Relaxed surfaces of Mo4B4Ga (P-4m2)

Miller indices refer to the conventional cell with roughly a = 3.1 Å, c = 20.0 Å. A slab's termination, or an adsorbate's site, needn't be the most stable one. Unless it was free, the lattice is the bulk crystal's, which may come from another functional.

A (001) slab (8 B, 2 Ga and 8 Mo atoms), relaxed in r2SCAN:
18
Lattice="3.1374 0 0 0 3.1374 0 0 0 32.8159" pbc="T T F"
Ga 0 1.569 7.208
Mo 1.569 0 8.881
B 0 1.569 9.589
B 0 0 10.576
Mo 1.569 1.569 11.304
Mo 0 0 13.077
B 1.569 1.569 13.788
B 0 1.569 14.81
Mo 1.569 0 15.512
Mo 0 1.569 17.304
B 1.569 0 18.005
B 1.569 1.569 19.028
Mo 0 0 19.739
Mo 1.569 1.569 21.512
B 0 0 22.24
B 1.569 0 23.227
Mo 0 1.569 23.935
Ga 1.569 0 25.608

A (001) slab with O added as an adsorbate (32 B, 8 Ga, 32 Mo and 1 O atoms), relaxed in r2SCAN with the first 56 atoms held:
73
Lattice="6.2749 0 0 0 6.2749 0 0 0 32.8159" pbc="T T F"
Ga 0 1.569 5.958
Ga 3.137 1.569 5.958
Ga 0 4.706 5.958
Ga 3.137 4.706 5.958
Mo 1.569 0 7.631
Mo 4.706 0 7.631
Mo 1.569 3.137 7.631
Mo 4.706 3.137 7.631
B 0 1.569 8.339
B 3.137 1.569 8.339
B 0 4.706 8.339
B 3.137 4.706 8.339
B 0 0 9.326
B 3.137 0 9.326
B 0 3.137 9.326
B 3.137 3.137 9.326
Mo 1.569 1.569 10.054
Mo 4.706 1.569 10.054
Mo 1.569 4.706 10.054
Mo 4.706 4.706 10.054
Mo 0 0 11.827
Mo 3.137 0 11.827
Mo 0 3.137 11.827
Mo 3.137 3.137 11.827
B 1.569 1.569 12.538
B 4.706 1.569 12.538
B 1.569 4.706 12.538
B 4.706 4.706 12.538
B 0 1.569 13.56
B 3.137 1.569 13.56
B 0 4.706 13.56
B 3.137 4.706 13.56
Mo 1.569 0 14.262
Mo 4.706 0 14.262
Mo 1.569 3.137 14.262
Mo 4.706 3.137 14.262
Mo 0 1.569 16.054
Mo 3.137 1.569 16.054
Mo 0 4.706 16.054
Mo 3.137 4.706 16.054
B 1.569 0 16.755
B 4.706 0 16.755
B 1.569 3.137 16.755
B 4.706 3.137 16.755
B 1.569 1.569 17.778
B 4.706 1.569 17.778
B 1.569 4.706 17.778
B 4.706 4.706 17.778
Mo 0 0 18.489
Mo 3.137 0 18.489
Mo 0 3.137 18.489
Mo 3.137 3.137 18.489
Mo 1.569 1.569 20.262
Mo 4.706 1.569 20.262
Mo 1.569 4.706 20.262
Mo 4.706 4.706 20.262
B 3.137 0.014 21.012
B 0 3.125 20.989
B 3.137 3.143 21.014
B 0 6.273 20.966
B 1.576 0.006 21.981
B 4.699 0.006 21.981
B 1.584 3.132 21.971
B 4.691 3.132 21.971
Mo 0 4.665 22.625
Mo 0 1.537 22.652
Mo 3.137 4.733 22.721
Mo 3.137 1.599 22.771
Ga 1.529 3.147 24.341
Ga 4.746 3.147 24.341
Ga 1.631 6.189 24.349
Ga 4.644 6.189 24.349
O 0 0.633 24.925

A (001) slab with O added as an adsorbate (32 B, 8 Ga, 32 Mo and 1 O atoms), relaxed in r2SCAN with the first 56 atoms held:
73
Lattice="6.2749 0 0 0 6.2749 0 0 0 32.8159" pbc="T T F"
Ga 0 1.569 5.958
Ga 3.137 1.569 5.958
Ga 0 4.706 5.958
Ga 3.137 4.706 5.958
Mo 1.569 0 7.631
Mo 4.706 0 7.631
Mo 1.569 3.137 7.631
Mo 4.706 3.137 7.631
B 0 1.569 8.339
B 3.137 1.569 8.339
B 0 4.706 8.339
B 3.137 4.706 8.339
B 0 0 9.326
B 3.137 0 9.326
B 0 3.137 9.326
B 3.137 3.137 9.326
Mo 1.569 1.569 10.054
Mo 4.706 1.569 10.054
Mo 1.569 4.706 10.054
Mo 4.706 4.706 10.054
Mo 0 0 11.827
Mo 3.137 0 11.827
Mo 0 3.137 11.827
Mo 3.137 3.137 11.827
B 1.569 1.569 12.538
B 4.706 1.569 12.538
B 1.569 4.706 12.538
B 4.706 4.706 12.538
B 0 1.569 13.56
B 3.137 1.569 13.56
B 0 4.706 13.56
B 3.137 4.706 13.56
Mo 1.569 0 14.262
Mo 4.706 0 14.262
Mo 1.569 3.137 14.262
Mo 4.706 3.137 14.262
Mo 0 1.569 16.054
Mo 3.137 1.569 16.054
Mo 0 4.706 16.054
Mo 3.137 4.706 16.054
B 1.569 0 16.755
B 4.706 0 16.755
B 1.569 3.137 16.755
B 4.706 3.137 16.755
B 1.569 1.569 17.778
B 4.706 1.569 17.778
B 1.569 4.706 17.778
B 4.706 4.706 17.778
Mo 0 0 18.489
Mo 3.137 0 18.489
Mo 0 3.137 18.489
Mo 3.137 3.137 18.489
Mo 1.569 1.569 20.262
Mo 4.706 1.569 20.262
Mo 1.569 4.706 20.262
Mo 4.706 4.706 20.262
B 0 3.143 20.965
B 3.137 3.142 21.021
B 0 6.27 20.965
B 3.137 6.27 21.021
B 1.577 3.151 21.981
B 4.698 3.151 21.981
B 1.577 6.261 21.981
B 4.698 6.261 21.981
Mo 0 1.569 22.593
Mo 3.137 1.569 22.744
Mo 0 4.706 22.725
Mo 3.137 4.706 22.728
Ga 1.511 0.063 24.382
Ga 4.764 0.063 24.382
Ga 1.511 3.074 24.382
Ga 4.764 3.074 24.382
O 0 1.569 24.842

A (001) slab (32 B, 8 Ga and 32 Mo atoms), relaxed in r2SCAN with the first 56 atoms held:
72
Lattice="6.2749 0 0 0 6.2749 0 0 0 32.8159" pbc="T T F"
Ga 0 1.569 5.958
Ga 3.137 1.569 5.958
Ga 0 4.706 5.958
Ga 3.137 4.706 5.958
Mo 1.569 0 7.631
Mo 4.706 0 7.631
Mo 1.569 3.137 7.631
Mo 4.706 3.137 7.631
B 0 1.569 8.339
B 3.137 1.569 8.339
B 0 4.706 8.339
B 3.137 4.706 8.339
B 0 0 9.326
B 3.137 0 9.326
B 0 3.137 9.326
B 3.137 3.137 9.326
Mo 1.569 1.569 10.054
Mo 4.706 1.569 10.054
Mo 1.569 4.706 10.054
Mo 4.706 4.706 10.054
Mo 0 0 11.827
Mo 3.137 0 11.827
Mo 0 3.137 11.827
Mo 3.137 3.137 11.827
B 1.569 1.569 12.538
B 4.706 1.569 12.538
B 1.569 4.706 12.538
B 4.706 4.706 12.538
B 0 1.569 13.56
B 3.137 1.569 13.56
B 0 4.706 13.56
B 3.137 4.706 13.56
Mo 1.569 0 14.262
Mo 4.706 0 14.262
Mo 1.569 3.137 14.262
Mo 4.706 3.137 14.262
Mo 0 1.569 16.054
Mo 3.137 1.569 16.054
Mo 0 4.706 16.054
Mo 3.137 4.706 16.054
B 1.569 0 16.755
B 4.706 0 16.755
B 1.569 3.137 16.755
B 4.706 3.137 16.755
B 1.569 1.569 17.778
B 4.706 1.569 17.778
B 1.569 4.706 17.778
B 4.706 4.706 17.778
Mo 0 0 18.489
Mo 3.137 0 18.489
Mo 0 3.137 18.489
Mo 3.137 3.137 18.489
Mo 1.569 1.569 20.262
Mo 4.706 1.569 20.262
Mo 1.569 4.706 20.262
Mo 4.706 4.706 20.262
B 0 0 20.988
B 3.137 0 20.986
B 0 3.137 20.988
B 3.137 3.138 20.986
B 1.568 0 21.974
B 4.707 0 21.974
B 1.568 3.138 21.974
B 4.707 3.138 21.974
Mo 0 1.569 22.684
Mo 3.137 1.569 22.682
Mo 0 4.706 22.684
Mo 3.137 4.707 22.683
Ga 1.569 0.001 24.345
Ga 4.706 0.001 24.345
Ga 1.571 3.138 24.347
Ga 4.704 3.138 24.347

A (001) slab (32 B, 8 Ga and 32 Mo atoms), relaxed in HSE06+D4 with the first 56 atoms held:
72
Lattice="6.2749 0 0 0 6.2749 0 0 0 32.8159" pbc="T T F"
Ga 0 1.569 5.958
Ga 3.137 1.569 5.958
Ga 0 4.706 5.958
Ga 3.137 4.706 5.958
Mo 1.569 0 7.631
Mo 4.706 0 7.631
Mo 1.569 3.137 7.631
Mo 4.706 3.137 7.631
B 0 1.569 8.339
B 3.137 1.569 8.339
B 0 4.706 8.339
B 3.137 4.706 8.339
B 0 0 9.326
B 3.137 0 9.326
B 0 3.137 9.326
B 3.137 3.137 9.326
Mo 1.569 1.569 10.054
Mo 4.706 1.569 10.054
Mo 1.569 4.706 10.054
Mo 4.706 4.706 10.054
Mo 0 0 11.827
Mo 3.137 0 11.827
Mo 0 3.137 11.827
Mo 3.137 3.137 11.827
B 1.569 1.569 12.538
B 4.706 1.569 12.538
B 1.569 4.706 12.538
B 4.706 4.706 12.538
B 0 1.569 13.56
B 3.137 1.569 13.56
B 0 4.706 13.56
B 3.137 4.706 13.56
Mo 1.569 0 14.262
Mo 4.706 0 14.262
Mo 1.569 3.137 14.262
Mo 4.706 3.137 14.262
Mo 0 1.569 16.054
Mo 3.137 1.569 16.054
Mo 0 4.706 16.054
Mo 3.137 4.706 16.054
B 1.569 0 16.755
B 4.706 0 16.755
B 1.569 3.137 16.755
B 4.706 3.137 16.755
B 1.569 1.569 17.778
B 4.706 1.569 17.778
B 1.569 4.706 17.778
B 4.706 4.706 17.778
Mo 0 0 18.489
Mo 3.137 0 18.489
Mo 0 3.137 18.489
Mo 3.137 3.137 18.489
Mo 1.569 1.569 20.262
Mo 4.706 1.569 20.262
Mo 1.569 4.706 20.262
Mo 4.706 4.706 20.262
B 0 0 20.948
B 3.137 0 20.948
B 0 3.137 20.948
B 3.137 3.137 20.948
B 1.569 0 21.934
B 4.706 0 21.934
B 1.569 3.137 21.934
B 4.706 3.137 21.934
Mo 0 1.569 22.627
Mo 3.137 1.569 22.627
Mo 0 4.706 22.627
Mo 3.137 4.706 22.627
Ga 1.569 0 24.263
Ga 4.706 0 24.263
Ga 1.569 3.137 24.263
Ga 4.706 3.137 24.263

A (001) slab with O added as an adsorbate (32 B, 8 Ga, 32 Mo and 1 O atoms), relaxed in HSE06+D4 with the first 56 atoms held:
73
Lattice="6.2749 0 0 0 6.2749 0 0 0 32.8159" pbc="T T F"
Ga 0 1.569 5.958
Ga 3.137 1.569 5.958
Ga 0 4.706 5.958
Ga 3.137 4.706 5.958
Mo 1.569 0 7.631
Mo 4.706 0 7.631
Mo 1.569 3.137 7.631
Mo 4.706 3.137 7.631
B 0 1.569 8.339
B 3.137 1.569 8.339
B 0 4.706 8.339
B 3.137 4.706 8.339
B 0 0 9.326
B 3.137 0 9.326
B 0 3.137 9.326
B 3.137 3.137 9.326
Mo 1.569 1.569 10.054
Mo 4.706 1.569 10.054
Mo 1.569 4.706 10.054
Mo 4.706 4.706 10.054
Mo 0 0 11.827
Mo 3.137 0 11.827
Mo 0 3.137 11.827
Mo 3.137 3.137 11.827
B 1.569 1.569 12.538
B 4.706 1.569 12.538
B 1.569 4.706 12.538
B 4.706 4.706 12.538
B 0 1.569 13.56
B 3.137 1.569 13.56
B 0 4.706 13.56
B 3.137 4.706 13.56
Mo 1.569 0 14.262
Mo 4.706 0 14.262
Mo 1.569 3.137 14.262
Mo 4.706 3.137 14.262
Mo 0 1.569 16.054
Mo 3.137 1.569 16.054
Mo 0 4.706 16.054
Mo 3.137 4.706 16.054
B 1.569 0 16.755
B 4.706 0 16.755
B 1.569 3.137 16.755
B 4.706 3.137 16.755
B 1.569 1.569 17.778
B 4.706 1.569 17.778
B 1.569 4.706 17.778
B 4.706 4.706 17.778
Mo 0 0 18.489
Mo 3.137 0 18.489
Mo 0 3.137 18.489
Mo 3.137 3.137 18.489
Mo 1.569 1.569 20.262
Mo 4.706 1.569 20.262
Mo 1.569 4.706 20.262
Mo 4.706 4.706 20.262
B 0 3.121 20.948
B 0 6.271 20.926
B 3.137 0.016 20.976
B 3.137 3.147 20.972
B 1.577 0.004 21.943
B 4.698 0.004 21.943
B 1.587 3.134 21.932
B 4.688 3.134 21.932
Mo 0 1.529 22.594
Mo 0 4.653 22.574
Mo 3.137 1.606 22.713
Mo 3.137 4.739 22.666
Ga 1.533 3.144 24.258
Ga 4.742 3.144 24.258
Ga 1.616 6.191 24.268
Ga 4.659 6.191 24.268
O 0 0.677 24.846
